Relaxed structures from a DFT study of SiClF2 adsorbed on Si/Ti-terminated C54-TiSi2(131) (axes a < b < c)

They can include metastable forms and reference structures, such as a clean host or a free molecule. Learned potentials proposed many of the starting structures, and made any amorphous part.

A slab (ClF2Si49Ti24), relaxed in rev-vdW-DF2 with the first 36 atoms held:
76
Lattice="11.2998 0 0 -0.3276 9.7828 0 0 0 25" pbc="T T F"
Ti 2.534 0.134 6.02
Si -0.004 1.211 6
Si 8.731 2.317 6.04
Ti 6.192 3.394 6.02
Si 3.653 4.472 6
Si 1.088 5.578 6.04
Ti 9.849 6.655 6.02
Si 7.311 7.733 6
Si 4.746 8.839 6.04
Si 6.667 0.95 6.575
Si 4.103 2.057 6.615
Ti 1.564 3.134 6.596
Si 10.325 4.211 6.575
Si 7.76 5.317 6.615
Ti 5.221 6.395 6.596
Si 2.682 7.472 6.575
Si 0.117 8.578 6.615
Ti 8.879 9.656 6.596
Si 4.083 0.167 8.302
Si 1.518 1.274 8.342
Ti 10.279 2.351 8.322
Si 7.74 3.428 8.302
Si 5.175 4.535 8.342
Ti 2.636 5.612 8.322
Si 0.098 6.689 8.302
Si 8.832 7.796 8.342
Ti 6.294 8.873 8.322
Si 8.189 1.013 8.918
Ti 5.651 2.09 8.898
Si 3.112 3.168 8.878
Si 0.547 4.274 8.918
Ti 9.308 5.351 8.898
Si 6.769 6.428 8.878
Si 4.204 7.535 8.918
Ti 1.666 8.612 8.898
Si 10.427 9.69 8.878
Si 0.528 2.372 10.609
Si 9.288 3.484 10.624
Si 4.15 5.656 10.601
Si 7.826 8.916 10.62
Si 5.594 0.27 10.704
Ti 3.047 1.332 10.688
Ti 6.697 4.601 10.705
Si 1.6 6.789 10.693
Ti 10.362 7.853 10.67
Ti 9.74 1.028 11.203
Si 7.231 2.16 11.2
Ti 2.084 4.298 11.19
Si 10.884 5.406 11.191
Ti 5.747 7.557 11.215
Si 3.24 8.671 11.175
Si 4.602 3.271 11.289
Si 8.282 6.517 11.302
Si 0.627 9.772 11.284
Si 8.401 4.48 12.804
Ti 7.137 0.313 12.9
Si 4.686 1.328 12.947
Ti 10.811 3.506 12.859
Ti 3.116 6.812 12.886
Si 0.659 7.785 12.922
Si 1.983 2.467 12.978
Si 5.5 5.718 12.96
Si 9.316 8.994 13.009
Si 7.269 7.678 13.412
Si -0.025 1.034 13.502
Si 8.824 2.049 13.55
Ti 6.257 3.333 13.545
Si 3.539 4.325 13.518
Si 1.11 5.327 13.502
Si 4.726 8.662 13.498
Ti 2.222 9.781 13.452
Ti 9.808 6.463 13.606
Si 7.245 5.634 14.774
F 6.901 4.011 15.427
Cl 9.389 5.884 15.893
F 6.526 6.317 16.058

A slab (ClF2Si49Ti24), relaxed in rev-vdW-DF2 with the first 36 atoms held:
76
Lattice="11.2998 0 0 -0.3276 9.7828 0 0 0 25" pbc="T T F"
Ti 2.534 0.134 6.02
Si -0.004 1.211 6
Si 8.731 2.317 6.04
Ti 6.192 3.394 6.02
Si 3.653 4.472 6
Si 1.088 5.578 6.04
Ti 9.849 6.655 6.02
Si 7.311 7.733 6
Si 4.746 8.839 6.04
Si 6.667 0.95 6.575
Si 4.103 2.057 6.615
Ti 1.564 3.134 6.596
Si 10.325 4.211 6.575
Si 7.76 5.317 6.615
Ti 5.221 6.395 6.596
Si 2.682 7.472 6.575
Si 0.117 8.578 6.615
Ti 8.879 9.656 6.596
Si 4.083 0.167 8.302
Si 1.518 1.274 8.342
Ti 10.279 2.351 8.322
Si 7.74 3.428 8.302
Si 5.175 4.535 8.342
Ti 2.636 5.612 8.322
Si 0.098 6.689 8.302
Si 8.832 7.796 8.342
Ti 6.294 8.873 8.322
Si 8.189 1.013 8.918
Ti 5.651 2.09 8.898
Si 3.112 3.168 8.878
Si 0.547 4.274 8.918
Ti 9.308 5.351 8.898
Si 6.769 6.428 8.878
Si 4.204 7.535 8.918
Ti 1.666 8.612 8.898
Si 10.427 9.69 8.878
Si 0.506 2.394 10.613
Ti 10.357 7.853 10.64
Si 7.833 8.911 10.622
Si 5.598 0.248 10.682
Ti 3.045 1.322 10.679
Si 9.243 3.525 10.694
Ti 6.71 4.595 10.688
Si 4.183 5.646 10.657
Si 1.641 6.759 10.664
Ti 9.723 1.045 11.186
Si 7.225 2.143 11.184
Ti 2.098 4.274 11.199
Si 10.874 5.41 11.193
Ti 5.766 7.558 11.19
Si 3.236 8.659 11.216
Si 0.94 0.018 11.254
Si 4.62 3.242 11.277
Si 8.279 6.528 11.306
Si 0.648 7.824 12.719
Ti 7.122 0.266 12.889
Si 4.665 1.24 12.919
Ti 10.778 3.518 12.881
Si 8.34 4.573 12.94
Si 1.94 2.446 12.976
Si 5.647 5.756 13.003
Ti 3.076 6.81 12.993
Si 9.292 8.993 12.95
Ti 6.2 3.259 13.445
Si 3.679 4.246 13.422
Si 1.074 5.322 13.43
Si 11.196 1.043 13.475
Si 8.73 2.102 13.519
Si 7.29 7.568 13.512
Si 4.817 8.558 13.527
Ti 2.182 9.762 13.528
Ti 9.929 6.557 13.575
Si 2.039 7.394 15.254
F 1.951 9.128 15.511
Cl -0.232 7.154 15.766
F 2.564 7.004 16.723

A slab (ClF2Si49Ti24), relaxed in rev-vdW-DF2 with the first 36 atoms held:
76
Lattice="11.2998 0 0 -0.3276 9.7828 0 0 0 25" pbc="T T F"
Ti 2.534 0.134 6.02
Si -0.004 1.211 6
Si 8.731 2.317 6.04
Ti 6.192 3.394 6.02
Si 3.653 4.472 6
Si 1.088 5.578 6.04
Ti 9.849 6.655 6.02
Si 7.311 7.733 6
Si 4.746 8.839 6.04
Si 6.667 0.95 6.575
Si 4.103 2.057 6.615
Ti 1.564 3.134 6.596
Si 10.325 4.211 6.575
Si 7.76 5.317 6.615
Ti 5.221 6.395 6.596
Si 2.682 7.472 6.575
Si 0.117 8.578 6.615
Ti 8.879 9.656 6.596
Si 4.083 0.167 8.302
Si 1.518 1.274 8.342
Ti 10.279 2.351 8.322
Si 7.74 3.428 8.302
Si 5.175 4.535 8.342
Ti 2.636 5.612 8.322
Si 0.098 6.689 8.302
Si 8.832 7.796 8.342
Ti 6.294 8.873 8.322
Si 8.189 1.013 8.918
Ti 5.651 2.09 8.898
Si 3.112 3.168 8.878
Si 0.547 4.274 8.918
Ti 9.308 5.351 8.898
Si 6.769 6.428 8.878
Si 4.204 7.535 8.918
Ti 1.666 8.612 8.898
Si 10.427 9.69 8.878
Si 0.518 2.38 10.643
Si 4.174 5.655 10.622
Si 7.835 8.914 10.629
Si 5.6 0.257 10.683
Ti 3.054 1.327 10.668
Si 9.257 3.524 10.694
Ti 6.696 4.6 10.668
Si 1.619 6.768 10.678
Ti 10.365 7.843 10.678
Si 7.221 2.153 11.179
Ti 2.11 4.291 11.16
Si 10.878 5.399 11.197
Ti 5.744 7.562 11.187
Si 3.243 8.665 11.179
Ti 9.726 1.035 11.256
Si 4.609 3.263 11.271
Si 8.271 6.528 11.27
Si 0.633 9.768 11.283
Ti 7.131 0.28 12.892
Si 4.673 1.283 12.889
Ti 10.764 3.552 12.939
Si 8.272 4.599 12.878
Ti 3.147 6.798 12.884
Si 0.699 7.775 12.895
Si 1.992 2.494 12.966
Si 5.642 5.746 12.979
Si 9.284 8.947 12.98
Si 0.05 1.004 13.448
Ti 2.222 9.776 13.447
Si 8.646 2.188 13.46
Ti 6.185 3.277 13.453
Si 3.629 4.308 13.474
Si 1.197 5.291 13.463
Si 7.209 7.594 13.486
Si 4.759 8.623 13.517
Ti 9.88 6.494 13.569
Si 10.298 3.968 15.39
Cl 9.982 6.321 15.923
F 8.948 3.595 16.212
F 0.135 3.741 16.511

A slab (ClF2Si49Ti24), relaxed in rev-vdW-DF2 with the first 36 atoms held:
76
Lattice="11.2998 0 0 -0.3276 9.7828 0 0 0 25" pbc="T T F"
Ti 2.534 0.134 6.02
Si -0.004 1.211 6
Si 8.731 2.317 6.04
Ti 6.192 3.394 6.02
Si 3.653 4.472 6
Si 1.088 5.578 6.04
Ti 9.849 6.655 6.02
Si 7.311 7.733 6
Si 4.746 8.839 6.04
Si 6.667 0.95 6.575
Si 4.103 2.057 6.615
Ti 1.564 3.134 6.596
Si 10.325 4.211 6.575
Si 7.76 5.317 6.615
Ti 5.221 6.395 6.596
Si 2.682 7.472 6.575
Si 0.117 8.578 6.615
Ti 8.879 9.656 6.596
Si 4.083 0.167 8.302
Si 1.518 1.274 8.342
Ti 10.279 2.351 8.322
Si 7.74 3.428 8.302
Si 5.175 4.535 8.342
Ti 2.636 5.612 8.322
Si 0.098 6.689 8.302
Si 8.832 7.796 8.342
Ti 6.294 8.873 8.322
Si 8.189 1.013 8.918
Ti 5.651 2.09 8.898
Si 3.112 3.168 8.878
Si 0.547 4.274 8.918
Ti 9.308 5.351 8.898
Si 6.769 6.428 8.878
Si 4.204 7.535 8.918
Ti 1.666 8.612 8.898
Si 10.427 9.69 8.878
Si 0.507 2.394 10.619
Si 4.186 5.634 10.609
Si 1.649 6.742 10.621
Si 7.805 8.914 10.603
Si 5.584 0.268 10.693
Ti 3.044 1.332 10.672
Si 9.249 3.53 10.708
Ti 6.705 4.595 10.69
Ti 10.354 7.855 10.693
Ti 9.728 1.031 11.23
Si 7.223 2.15 11.178
Ti 2.098 4.285 11.198
Si 10.888 5.416 11.201
Ti 5.734 7.563 11.208
Si 3.236 8.674 11.193
Si 4.614 3.249 11.281
Si 8.259 6.534 11.297
Si 0.634 9.78 11.293
Si 0.75 7.737 12.76
Ti 7.102 0.288 12.89
Si 4.638 1.259 12.939
Ti 10.798 3.569 12.902
Ti 3.166 6.769 12.852
Si 9.161 8.954 12.948
Si 2.004 2.467 13.004
Si 8.347 4.598 12.959
Si 5.647 5.727 12.981
Si -0.034 1.137 13.399
Si 8.698 2.158 13.492
Ti 6.206 3.26 13.453
Si 3.633 4.296 13.495
Si 1.19 5.305 13.545
Si 7.193 7.589 13.54
Si 4.74 8.611 13.523
Ti 9.935 6.601 13.556
Ti 2.161 9.722 13.576
Si 10.946 8.906 14.816
F 10.628 7.28 15.441
F 1.271 9.052 15.447
Cl 10.281 0.018 16.445
